Relaxed structures: P63/mmc InGaO3(0001) on P21/c SrNb2O6(101)

8 cells of InGaO3(0001) on 1 of SrNb2O6(101), with [01-10] along [010]; the film is strained by +1.3% and −2.9% in the plane and +0.8% along its normal. The learned potential PET-MAD placed the film on the substrate, for up to three pairs of terminations. DFT then relaxed up to 6 Å on each side of the interface, with the rest of the substrate held and the rest of the film rigid, and the same atoms of each slab alone.

The interface (24 Ga, 24 In, 24 Nb, 144 O and 12 Sr atoms), relaxed in r2SCAN+rVV10:
228
Lattice="5.5864 0 0 0 13.4617 0 0 0 51.84" pbc="T T F"
O 3.034 0.455 6.603
O 4.657 6.915 7.025
O 0.658 4.103 7.446
O 3.691 10.935 7.543
O 1.752 8.815 7.635
Nb 2.613 1.32 8.043
Sr 2.811 5.279 8.025
O 3.663 2.916 8.102
Nb 0.166 7.807 8.11
O 0.697 1.449 8.29
Sr 5.271 12.523 8.536
Nb 5.558 3.25 8.84
Nb 2.904 9.946 8.77
O 4.668 8.914 9.113
O 0.957 6.524 9.171
O 3.136 0.128 9.361
O 1.516 11.08 9.471
O 4.479 4.789 9.777
O 1.304 3.925 10.04
O 3.954 11.172 10.268
O 2.469 8.633 10.557
O 4.81 2.101 10.656
Nb 0.229 5.597 10.948
O 0.781 13.227 10.877
Nb 2.584 12.289 10.975
Sr 0.175 9.726 11.304
O 4.845 7.161 11.397
O 2.072 6.016 11.585
Sr 3.04 3.604 11.756
Nb 5.392 0.97 11.984
Nb 2.94 7.653 12.055
O 3.576 13.447 12.074
O 1.998 11.125 12.317
O 5.401 4.557 12.424
O 1.228 2.045 12.686
O 4.015 9.247 13.011
O 1.571 8.473 13.114
O 4.359 2.213 13.438
O 0.185 13.163 13.7
O 3.589 6.595 13.808
Nb 2.64 10.111 14.042
Nb 0.193 3.32 14.103
O 2.009 4.271 14.069
Sr 2.595 0.672 14.391
O 3.548 11.686 14.57
O 0.755 10.549 14.696
Sr 5.388 8.102 14.875
O 4.802 4.503 15.197
Nb 2.986 5.454 15.163
Nb 5.433 12.124 15.225
O 0.795 2.179 15.459
O 2.978 9.072 15.566
O 1.566 6.56 15.828
O 4.364 0.301 16.153
O 1.222 12.988 16.256
O 4.021 6.729 16.58
O 2.608 4.217 16.842
O 4.791 11.11 16.95
Nb 0.153 1.165 17.184
Nb 2.6 7.836 17.245
O 0.784 8.787 17.211
Sr 0.198 5.188 17.533
O 4.831 2.741 17.712
O 2.038 1.603 17.838
Sr 2.991 12.617 18.017
O 3.577 9.018 18.339
Nb 5.394 9.97 18.305
Nb 2.946 3.179 18.366
O 1.998 6.695 18.6
O 5.401 0.127 18.708
O 1.228 11.076 18.97
O 4.015 4.817 19.295
O 1.571 4.043 19.398
O 4.359 11.245 19.722
O 0.121 8.717 20.019
O 3.552 2.183 20.104
Nb 2.635 5.67 20.311
Nb 0.181 12.369 20.396
O 1.987 13.354 20.351
Sr 2.595 9.688 20.694
O 3.493 7.258 20.932
O 0.76 6.075 20.964
Sr 5.399 3.588 21.102
O 4.774 0.093 21.469
Nb 2.989 1.027 21.475
Nb 5.396 7.612 21.546
O 0.791 11.198 21.717
O 3.075 4.64 21.805
O 1.601 2.167 22.249
O 1.193 8.557 22.512
O 4.349 9.226 22.589
O 4.042 2.334 22.909
O 2.499 13.262 23.046
O 0.81 4.325 23.334
O 4.976 6.638 23.273
Nb 0.175 10.161 23.43
Nb 2.627 3.478 23.502
O 4.848 11.863 23.794
O 2.191 10.435 23.856
Sr 2.766 7.573 24.096
Sr 0.373 0.969 24.298
Nb 2.987 11.998 24.322
O 3.282 5.095 24.412
Nb 5.245 5.141 24.562
O 2.307 2.642 25.156
O 0.058 9.628 25.199
O 5.008 3.54 25.571
O 1.875 12.93 25.606
O 0.494 6.199 25.843
O 4.281 0.813 26.058
O 3.818 8.009 26.218
O 3.725 11.345 26.162
Ga 3.741 2.529 26.412
Ga 4.348 9.714 26.607
Ga 3.252 13.009 26.853
Ga 5.038 6.977 27.129
O 3.655 2.833 28.249
O 0.672 7.823 28.335
O 3.868 6.264 28.425
O 3.835 9.627 28.442
O 0.899 1.149 28.528
O 0.885 4.579 28.466
O 0.866 11.287 28.507
O 3.61 12.971 28.599
In 1.782 2.87 29.419
In 1.835 6.196 29.4
In 1.812 9.638 29.368
In 4.633 1.222 29.537
In 4.654 4.542 29.52
In 4.643 11.286 29.617
In 1.741 12.979 29.647
In 4.616 7.93 29.808
O 2.778 4.556 30.542
O 2.632 7.936 30.508
O 2.763 1.242 30.603
O 5.5 2.887 30.601
O 5.571 6.238 30.64
O 5.583 9.593 30.634
O 2.742 11.243 30.607
O 5.458 12.978 30.653
Ga 2.772 1.193 32.561
O 4.665 1.192 32.562
O 1.872 2.875 32.562
Ga 5.565 2.875 32.561
Ga 2.772 4.558 32.561
O 4.665 4.558 32.562
O 1.872 6.24 32.562
Ga 5.565 6.241 32.561
Ga 2.772 7.923 32.561
O 4.665 7.923 32.562
O 1.872 9.606 32.562
Ga 5.565 9.606 32.561
Ga 2.772 11.289 32.561
O 4.665 11.289 32.562
O 1.872 12.971 32.562
Ga 5.565 12.972 32.561
O 2.742 1.192 34.524
O 5.535 2.875 34.524
O 2.742 4.557 34.524
O 5.535 6.24 34.524
O 2.742 7.923 34.524
O 5.535 9.605 34.524
O 2.742 11.288 34.524
O 5.535 12.971 34.524
In 4.62 1.192 35.592
In 1.827 2.874 35.592
In 4.62 4.557 35.592
In 1.827 6.24 35.592
In 4.62 7.922 35.592
In 1.827 9.605 35.592
In 4.62 11.288 35.592
In 1.827 12.97 35.592
O 0.911 1.191 36.659
O 3.705 2.873 36.659
O 0.911 4.556 36.659
O 3.705 6.239 36.659
O 0.911 7.921 36.659
O 3.705 9.604 36.659
O 0.911 11.287 36.659
O 3.705 12.97 36.659
Ga 0.878 1.192 38.622
O 4.571 1.192 38.621
O 1.778 2.874 38.621
Ga 3.671 2.875 38.622
Ga 0.878 4.558 38.622
O 4.571 4.557 38.621
O 1.778 6.24 38.621
Ga 3.671 6.24 38.622
Ga 0.878 7.923 38.622
O 4.571 7.922 38.621
O 1.778 9.605 38.621
Ga 3.671 9.606 38.622
Ga 0.878 11.289 38.622
O 4.571 11.288 38.621
O 1.778 12.971 38.621
Ga 3.671 12.971 38.622
O 0.924 1.191 40.549
O 0.924 4.557 40.549
O 0.924 7.922 40.549
O 0.924 11.287 40.549
O 3.699 2.873 40.619
O 3.699 6.239 40.619
O 3.699 9.604 40.619
O 3.699 12.97 40.619
In 1.796 2.874 41.563
In 1.796 6.239 41.563
In 1.796 9.604 41.563
In 1.796 12.97 41.563
In 4.669 1.192 41.73
In 4.669 4.557 41.73
In 4.669 7.923 41.73
In 4.669 11.288 41.73
O 0.005 2.876 42.697
O 0.005 6.241 42.697
O 0.005 9.607 42.697
O 0.005 12.972 42.697
O 2.709 1.192 42.768
O 2.709 4.557 42.768
O 2.709 7.923 42.768
O 2.709 11.288 42.768
Ga 2.347 1.192 44.552
Ga 2.347 4.557 44.552
Ga 2.347 7.923 44.552
Ga 2.347 11.288 44.552
O 2.291 2.874 45.23
O 2.291 6.24 45.23
O 2.291 9.605 45.23
O 2.291 12.971 45.23

The strained slab of P63/mmc InGaO3(0001) alone (24 Ga, 24 In and 72 O atoms), relaxed in r2SCAN+rVV10:
120
Lattice="5.5864 0 0 0 13.4617 0 0 0 33.6" pbc="T T F"
O 4.188 1.177 7.184
O 4.188 4.543 7.184
O 4.187 7.908 7.184
O 4.187 11.274 7.184
Ga 4.137 2.86 7.856
Ga 4.137 6.226 7.856
Ga 4.137 9.591 7.856
Ga 4.137 12.957 7.856
O 3.729 2.861 9.626
O 3.729 6.226 9.626
O 3.729 9.591 9.626
O 3.729 12.957 9.626
O 0.841 1.178 9.689
O 0.841 4.544 9.689
O 0.841 7.909 9.689
O 0.841 11.274 9.689
In 1.768 2.861 10.662
In 1.768 6.226 10.662
In 1.768 9.592 10.662
In 1.769 12.957 10.662
In 4.64 1.178 10.835
In 4.64 4.544 10.835
In 4.64 7.909 10.835
In 4.64 11.274 10.835
O 2.735 1.178 11.776
O 5.515 2.861 11.846
O 2.735 4.544 11.776
O 5.515 6.226 11.846
O 2.735 7.909 11.776
O 5.515 9.592 11.846
O 2.735 11.275 11.775
O 5.515 12.957 11.846
Ga 2.773 1.179 13.772
O 4.666 1.179 13.773
O 1.873 2.861 13.773
Ga 5.566 2.862 13.772
Ga 2.773 4.544 13.772
O 4.666 4.544 13.773
O 1.873 6.227 13.773
Ga 5.566 6.227 13.772
Ga 2.773 7.91 13.772
O 4.666 7.91 13.773
O 1.873 9.592 13.773
Ga 5.566 9.592 13.772
Ga 2.773 11.275 13.772
O 4.666 11.275 13.773
O 1.873 12.958 13.773
Ga 5.566 12.958 13.772
O 2.743 1.178 15.735
O 5.536 2.861 15.735
O 2.743 4.544 15.735
O 5.536 6.226 15.735
O 2.743 7.909 15.735
O 5.536 9.592 15.735
O 2.743 11.274 15.735
O 5.536 12.957 15.735
In 4.621 1.178 16.803
In 1.828 2.861 16.803
In 4.621 4.543 16.803
In 1.828 6.226 16.803
In 4.621 7.909 16.803
In 1.828 9.591 16.803
In 4.621 11.274 16.803
In 1.828 12.957 16.803
O 0.912 1.177 17.87
O 3.706 2.86 17.87
O 0.912 4.542 17.87
O 3.706 6.225 17.87
O 0.912 7.908 17.87
O 3.706 9.59 17.87
O 0.912 11.273 17.87
O 3.706 12.956 17.87
Ga 0.879 1.179 19.834
O 4.572 1.178 19.832
O 1.779 2.861 19.832
Ga 3.672 2.861 19.834
Ga 0.879 4.544 19.834
O 4.572 4.543 19.832
O 1.779 6.226 19.832
Ga 3.672 6.227 19.834
Ga 0.879 7.909 19.834
O 4.572 7.909 19.832
O 1.779 9.591 19.832
Ga 3.672 9.592 19.834
Ga 0.879 11.275 19.834
O 4.572 11.274 19.832
O 1.779 12.957 19.832
Ga 3.672 12.958 19.834
O 0.925 1.177 21.76
O 3.7 2.86 21.83
O 0.925 4.543 21.76
O 3.7 6.225 21.83
O 0.925 7.908 21.76
O 3.7 9.591 21.83
O 0.925 11.274 21.76
O 3.7 12.956 21.83
In 1.798 2.86 22.774
In 1.798 6.225 22.774
In 1.798 9.591 22.774
In 1.798 12.956 22.774
In 4.67 1.178 22.941
In 4.67 4.544 22.941
In 4.67 7.909 22.941
In 4.67 11.274 22.941
O 0.006 2.862 23.908
O 0.006 6.228 23.908
O 0.006 9.593 23.908
O 0.006 12.958 23.908
O 2.71 1.178 23.979
O 2.71 4.543 23.979
O 2.71 7.909 23.979
O 2.71 11.274 23.979
Ga 2.348 1.178 25.763
Ga 2.348 4.543 25.763
Ga 2.348 7.909 25.763
Ga 2.348 11.274 25.763
O 2.292 2.861 26.441
O 2.292 6.226 26.441
O 2.292 9.591 26.441
O 2.292 12.957 26.441
